Relaxed structures: Fm-3m NbN(100) on I-42m Zr3GeO8(001)

5 cells of NbN(100) on 2 of Zr3GeO8(001), with [031] along [110]; the film is strained by +1.7% and +1.7% in the plane and −0.4% along its normal. The learned potential PET-MAD placed the film on the substrate, for up to three pairs of terminations. DFT then relaxed up to 6 Å on each side of the interface, with the rest of the substrate held and the rest of the film rigid, and the same atoms of each slab alone.

The interface (8 Ge, 30 N, 30 Nb, 64 O and 24 Zr atoms), relaxed in r2SCAN+rVV10:
156
Lattice="5.0088 5.0088 0 -5.0088 5.0088 0 0 0 48" pbc="T T F"
O 1.334 1.342 7.404
O -1.346 3.671 7.403
O 3.663 3.671 7.403
O 1.334 6.351 7.404
Ge 2.499 2.505 8.109
Ge 2.499 7.514 8.109
Zr -0.006 5.011 8.34
Zr 5.003 5.011 8.34
O 1.418 3.585 9.072
O -1.429 6.434 9.071
O 3.58 6.434 9.071
O 1.418 8.594 9.072
O 0.961 0.966 10.006
O -0.971 4.044 10.005
O 4.038 4.044 10.005
O 0.961 5.975 10.006
Zr -0.002 2.507 10.895
Zr -2.508 5.012 10.896
Zr 2.501 5.012 10.896
Zr -0.002 7.516 10.895
O -1.531 1.532 11.826
O -3.479 3.48 11.825
O 1.53 3.48 11.825
O -1.531 6.541 11.826
O 1.069 1.069 12.588
O -1.069 3.94 12.588
O 3.94 3.94 12.588
O 1.069 6.078 12.588
Ge 0 0 13.525
Zr -2.504 2.504 13.525
Zr 2.504 2.504 13.525
Ge 0 5.009 13.525
O -1.069 1.069 14.462
O -3.94 3.94 14.462
O 1.069 3.94 14.462
O -1.069 6.078 14.462
O 1.519 1.519 15.187
O -1.519 3.49 15.187
O 3.49 3.49 15.187
O 1.519 6.528 15.187
Zr 0 2.504 16.139
Zr -2.504 5.009 16.139
Zr 2.504 5.009 16.139
Zr 0 7.513 16.139
O -0.985 0.985 17.09
O -4.023 4.023 17.09
O 0.985 4.023 17.09
O -0.985 5.994 17.09
O 1.435 1.435 17.815
O -1.435 3.573 17.815
O 3.573 3.573 17.815
O 1.435 6.444 17.815
Zr 0 0 18.752
Ge -2.504 2.504 18.752
Ge 2.504 2.504 18.752
Zr 0 5.009 18.752
O -1.435 1.435 19.689
O -3.573 3.573 19.689
O 1.435 3.573 19.689
O -1.435 6.444 19.689
O 0.986 0.986 20.414
O -0.986 4.023 20.414
O 4.023 4.023 20.414
O 0.986 5.994 20.414
Zr 0 2.504 21.366
Zr -2.504 5.009 21.366
Zr 2.504 5.009 21.366
Zr 0 7.513 21.366
O -3.468 3.47 22.279
O 1.55 3.479 22.31
O -1.477 6.489 22.339
O 3.499 6.501 22.309
O 1.048 6.082 22.987
O -1.05 3.874 23.104
O -3.927 6.058 23.073
O -0.972 8.971 23.078
Ge -0.039 5.054 23.948
Zr 2.446 7.46 23.875
Zr -2.46 7.518 24.001
Ge -4.916 4.99 24.12
O -3.663 3.997 24.934
O 1.05 4.051 24.889
O -1.153 5.963 24.922
O -0.95 1.145 25.055
O 1.585 6.623 25.505
O -1.399 8.553 25.533
O 1.595 1.697 25.684
Zr 2.403 4.834 26.311
Zr -1.946 6.008 26.933
Zr -0.016 2.117 27.024
Zr 1.405 8.083 27.026
O -1.484 3.983 27.11
O -4.165 5.136 27.403
O 1.534 3.426 27.514
O 2.997 6.403 27.507
O -0.222 6.961 27.477
N -2.309 6.171 29.223
N -0.122 2.216 29.292
N 3.848 4.118 29.343
N 1.713 8.107 29.276
Nb -1.306 4.173 29.543
Nb -4.324 5.096 29.542
N 0.804 5.182 29.546
Nb 1.887 3.397 29.598
Nb 2.905 6.153 29.604
Nb -0.31 6.973 29.616
Nb -0.305 1.975 31.513
Nb -3.118 3.309 31.491
Nb -2.078 6.114 31.52
Nb 3.759 4.275 31.593
N 1.779 3.096 31.699
N -1.131 4.077 31.732
Nb 0.725 5.141 31.716
N -4.157 5.182 31.718
N 2.643 6.223 31.749
N -0.141 7.259 31.733
N -0.135 2.024 33.754
N -3.042 3.182 33.787
N 3.642 4.205 33.821
Nb 1.594 3.227 33.858
Nb -0.988 4.102 33.929
Nb -4.251 4.955 33.914
N 0.838 5.366 33.896
N -2.172 6.177 33.864
Nb 2.918 6.257 33.861
Nb -0.153 7.416 33.901
Nb -0.219 2.206 36.026
N 1.785 3.208 36.026
N -1.22 4.209 36.026
Nb 3.788 4.209 36.026
N -4.226 5.211 36.026
Nb 0.783 5.211 36.026
Nb -2.222 6.213 36.026
N 2.787 6.213 36.026
N -0.219 7.215 36.026
Nb 1.785 8.216 36.026
N -0.21 2.217 38.181
N -3.215 3.218 38.181
N 3.797 4.22 38.181
N 0.792 5.222 38.181
N -2.214 6.224 38.181
Nb 1.792 3.218 38.346
Nb -1.214 4.22 38.346
Nb -4.219 5.222 38.346
Nb 2.793 6.223 38.346
Nb -0.212 7.225 38.346
Nb -0.217 2.211 40.265
Nb 3.79 4.214 40.265
Nb 0.785 5.216 40.265
Nb -2.22 6.218 40.265
Nb 1.787 8.221 40.265
N 1.79 3.213 40.534
N -1.215 4.214 40.534
N -4.22 5.216 40.534
N 2.792 6.218 40.534
N -0.213 7.22 40.534

The strained slab of Fm-3m NbN(100) alone (30 N and 30 Nb atoms), relaxed in r2SCAN+rVV10:
60
Lattice="5.0088 5.0088 0 -5.0088 5.0088 0 0 0 25.6" pbc="T T F"
N -0.25 1.854 7.137
N 3.685 3.88 7.211
N -2.322 5.773 7.17
N 0.719 4.862 7.317
N 1.648 7.852 7.251
Nb 1.775 2.796 7.502
Nb -1.301 3.748 7.496
Nb -4.34 4.877 7.471
Nb 2.753 5.934 7.514
Nb -0.415 6.843 7.508
Nb -0.449 1.872 9.429
Nb -2.253 6.012 9.428
Nb 3.663 3.706 9.481
N -4.303 4.855 9.498
Nb 0.588 4.851 9.492
Nb 1.856 7.791 9.482
N 1.551 2.882 9.583
N -1.355 3.97 9.596
N 2.649 5.691 9.592
N -0.167 6.877 9.604
N -0.173 1.851 11.646
N -2.27 5.684 11.637
N 3.723 4 11.691
N 1.505 7.866 11.684
Nb 1.887 2.755 11.779
Nb -1.399 3.597 11.791
N 0.672 4.835 11.765
Nb -4.253 4.938 11.782
Nb 2.727 6.03 11.782
Nb -0.532 6.89 11.788
Nb -0.343 1.827 13.897
N 1.66 2.829 13.897
N -1.345 3.831 13.897
Nb 3.664 3.83 13.897
N -4.351 4.832 13.897
Nb 0.658 4.832 13.897
Nb -2.347 5.834 13.897
N 2.662 5.834 13.897
N -0.344 6.836 13.897
Nb 1.66 7.838 13.897
N -0.335 1.838 16.051
N 3.672 3.841 16.051
N 0.667 4.843 16.051
N -2.338 5.845 16.051
N 1.669 7.848 16.051
Nb 1.667 2.839 16.216
Nb -1.339 3.841 16.216
Nb -4.344 4.843 16.216
Nb 2.669 5.845 16.216
Nb -0.337 6.846 16.216
Nb -0.342 1.832 18.136
Nb 3.666 3.835 18.136
Nb 0.66 4.837 18.136
Nb -2.345 5.839 18.136
Nb 1.662 7.843 18.136
N 1.666 2.834 18.404
N -1.34 3.836 18.404
N -4.345 4.837 18.404
N 2.667 5.839 18.404
N -0.338 6.841 18.404
